Relaxed crystal structures

SrLaMgRuO6 (P21/m), relaxed in r2SCAN:
{"group": "P2_1/m", "cell": {"a": 5.614, "b": 5.548, "c": 7.852, "beta": 89.79}, "sites": [["Sr", "2e", 0.2411, 0.25, 0.4999], ["La", "2e", 0.2518, 0.25, 0.0003], ["Mg", "2e", 0.7483, 0.25, 0.2535], ["Ru", "2e", 0.752, 0.25, 0.749], ["O", "2e", 0.6861, 0.25, 0.5097], ["O", "2e", 0.8209, 0.25, 0.9958], ["O", "4f", 0.008, 0.5045, 0.2763], ["O", "4f", 0.4937, 0.505, 0.204]]}

SrLaMgReO6 (P21), relaxed in r2SCAN:
{"group": "P2_1", "cell": {"a": 5.626, "b": 5.623, "c": 7.853, "beta": 89.78}, "sites": [["Sr", "2a", 0.2421, 0.268, 0.4993], ["La", "2a", 0.2528, 0.2196, 0.0021], ["Mg", "2a", 0.7496, 0.2446, 0.2521], ["Re", "2a", 0.7523, 0.2453, 0.7478], ["O", "2a", 0.6903, 0.237, 0.5094], ["O", "2a", 0.8176, 0.2589, 0.9945], ["O", "2a", 0.9791, 0.5329, 0.2725], ["O", "2a", 0.031, 0.0225, 0.278], ["O", "2a", 0.4711, 0.4706, 0.2045], ["O", "2a", 0.5167, 0.9613, 0.2071]]}

NaLaTiReO6 (P21), relaxed in HSE06:
{"group": "P2_1", "cell": {"a": 5.499, "b": 5.491, "c": 7.855, "beta": 90.11}, "sites": [["Na", "2a", 0.2411, 0.265, 0.4999], ["La", "2a", 0.2525, 0.2356, -0.001], ["Ti", "2a", 0.7529, 0.2542, 0.2726], ["Re", "2a", 0.7507, 0.2544, 0.7454], ["O", "2a", 0.6844, 0.2453, 0.497], ["O", "2a", 0.8147, 0.2622, -0.0021], ["O", "2a", 0.9707, 0.5252, 0.2732], ["O", "2a", 0.0178, 0.0319, 0.2729], ["O", "2a", 0.485, 0.4837, 0.205], ["O", "2a", 0.5207, 0.9907, 0.2051]]}

NaLaNiWO6 (P21), relaxed in r2SCAN:
{"group": "P2_1", "cell": {"a": 5.492, "b": 5.494, "c": 7.848, "beta": 90.27}, "sites": [["Na", "2a", 0.2418, 0.265, 0.4997], ["La", "2a", 0.2528, 0.2212, -0.0004], ["W", "2a", 0.7523, 0.2457, 0.272], ["Ni", "2a", 0.7487, 0.2444, 0.7472], ["O", "2a", 0.6751, 0.2318, 0.4952], ["O", "2a", 0.8195, 0.2556, 0.0065], ["O", "2a", 0.956, 0.5205, 0.2798], ["O", "2a", 0.0188, 0.0342, 0.2782], ["O", "2a", 0.4857, 0.4638, 0.205], ["O", "2a", 0.5324, 0.9835, 0.2049]]}

KLaTiReO6 (C2/m), relaxed in r2SCAN:
{"group": "C2/m", "cell": {"a": 7.864, "b": 7.91, "c": 7.883, "beta": 90.02}, "sites": [["K", "4g", 0, 0.2483, 0], ["La", "4h", 0, 0.2467, 0.5], ["Ti", "4i", 0.2485, 0, 0.7625], ["Re", "4i", 0.2491, 0, 0.2483], ["O", "4i", 0.0023, 0, 0.7521], ["O", "4i", 0.2251, 0, 0.4998], ["O", "4i", 0.2633, 0, 0.9962], ["O", "4i", 0.4982, 0, 0.7136], ["O", "8j", 0.2497, 0.252, 0.2722]]}

KLaTiReO6 (P42/mmc), relaxed in r2SCAN:
{"group": "P4_2/mmc", "cell": {"a": 5.591, "c": 7.831}, "sites": [["K", "2e", 0, 0, 0.25], ["La", "2f", 0.5, 0.5, 0.25], ["Ti", "2c", 0, 0.5, 0], ["Re", "2d", 0, 0.5, 0.5], ["O", "4i", 0, 0.5, 0.2478], ["O", "8q", 0.2632, 0.2662, 0]]}

KLaNbMoO6 (C2/c), relaxed in r2SCAN:
{"group": "C2/c", "cell": {"a": 8.036, "b": 8.093, "c": 7.98, "beta": 90.02}, "sites": [["K", "4e", 0, 0.0054, 0.25], ["La", "4e", 0, 0.5096, 0.25], ["Nb", "4c", 0.25, 0.25, 0], ["Mo", "4d", 0.25, 0.25, 0.5], ["O", "8f", 0.0038, 0.2734, 0.0354], ["O", "8f", 0.2122, 0.26, 0.7544], ["O", "8f", 0.2456, 0.4958, 0.0031]]}

KLaTaMoO6 (C2/c), relaxed in r2SCAN:
{"group": "C2/c", "cell": {"a": 8.035, "b": 8.116, "c": 7.988, "beta": 90.02}, "sites": [["K", "4e", 0, 0.0049, 0.25], ["La", "4e", 0, 0.5088, 0.25], ["Ta", "4c", 0.25, 0.25, 0], ["Mo", "4d", 0.25, 0.25, 0.5], ["O", "8f", 0.0054, 0.272, 0.0382], ["O", "8f", 0.2094, 0.261, 0.756], ["O", "8f", 0.244, 0.4944, 0.0041]]}

BaLaTiMoO6 (C2/m), relaxed in r2SCAN:
{"group": "C2/m", "cell": {"a": 8.003, "b": 8.063, "c": 8.001, "beta": 90.02}, "sites": [["Ba", "4g", 0, 0.2472, 0], ["La", "4h", 0, 0.2439, 0.5], ["Ti", "4i", 0.2481, 0, 0.2514], ["Mo", "4i", 0.2507, 0, 0.7473], ["O", "4i", 0.0052, 0, 0.2345], ["O", "4i", 0.2042, 0, 0.4973], ["O", "4i", 0.2727, 0, 0.0112], ["O", "4i", 0.4921, 0, 0.3015], ["O", "8j", 0.2496, 0.2443, 0.2696]]}

KLaNbMoO6 (C2/m), relaxed in r2SCAN:
{"group": "C2/m", "cell": {"a": 8.001, "b": 8.095, "c": 8.048, "beta": 90.07}, "sites": [["K", "4g", 0, 0.2465, 0], ["La", "4h", 0, 0.2443, 0.5], ["Nb", "4i", 0.2475, 0, 0.2405], ["Mo", "4i", 0.2494, 0, 0.749], ["O", "4i", 0.004, 0, 0.2322], ["O", "4i", 0.2013, 0, 0.4989], ["O", "4i", 0.2757, 0, 0.0076], ["O", "4i", 0.494, 0, 0.3062], ["O", "8j", 0.2503, 0.2449, 0.276]]}

KLaNbMoO6 (C2/m), relaxed in HSE06:
{"group": "C2/m", "cell": {"a": 7.987, "b": 8.072, "c": 8.046, "beta": 90.07}, "sites": [["K", "4g", 0, 0.2458, 0], ["La", "4h", 0, 0.2429, 0.5], ["Nb", "4i", 0.2477, 0, 0.241], ["Mo", "4i", 0.2498, 0, 0.7481], ["O", "4i", 0.0059, 0, 0.2333], ["O", "4i", 0.1988, 0, 0.4993], ["O", "4i", 0.2764, 0, 0.0108], ["O", "4i", 0.4923, 0, 0.3084], ["O", "8j", 0.2503, 0.2434, 0.2781]]}

KLaNbMoO6 (P21), relaxed in r2SCAN:
{"group": "P2_1", "cell": {"a": 5.681, "b": 5.682, "c": 16.005, "beta": 89.69}, "sites": [["La", "2a", 0.2541, 0.215, 0.0005], ["O", "2a", 0.8241, 0.2683, 0.0001], ["Mo", "2a", 0.7534, 0.2506, 0.1263], ["Mo", "2a", 0.2452, 0.7516, 0.1263], ["O", "2a", 0.9416, 0.5524, 0.1392], ["O", "2a", 0.0222, 0.0291, 0.1365], ["O", "2a", 0.469, 0.4671, 0.1011], ["O", "2a", 0.5409, 0.9616, 0.1087], ["K", "2a", 0.2499, 0.2666, 0.2502], ["La", "2a", 0.7512, 0.778, 0.2504], ["O", "2a", 0.7192, 0.2467, 0.2529], ["O", "2a", 0.2974, 0.7544, 0.2524], ["Nb", "2a", 0.7477, 0.2622, 0.3753], ["Nb", "2a", 0.2535, 0.7605, 0.3755], ["O", "2a", -0.0042, 0.0023, 0.3642], ["O", "2a", 0.9913, 0.5194, 0.3636], ["O", "2a", 0.5063, 1.0031, 0.3788], ["O", "2a", 0.5056, 0.5128, 0.3784], ["K", "2a", 0.2497, 0.2598, 0.4981], ["O", "2a", 0.7713, 0.2582, 0.5001]]}

KLaNbMoO6 (P63/mmc), relaxed in r2SCAN:
{"group": "P6_3/mmc", "cell": {"a": 5.718, "c": 18.422}, "sites": [["K", "2a", 0, 0, 0], ["K", "2d", "1/3", "2/3", 0.75], ["La", "4f", "1/3", "2/3", 0.1497], ["Nb", "4f", "2/3", "1/3", 0.0615], ["Mo", "4e", 0, 0, 0.1836], ["O", "6g", 0.5, 0, 0], ["O", "6h", 0.174, 0.348, 0.25], ["O", "12k", 0.8293, 0.6586, 0.124]]}
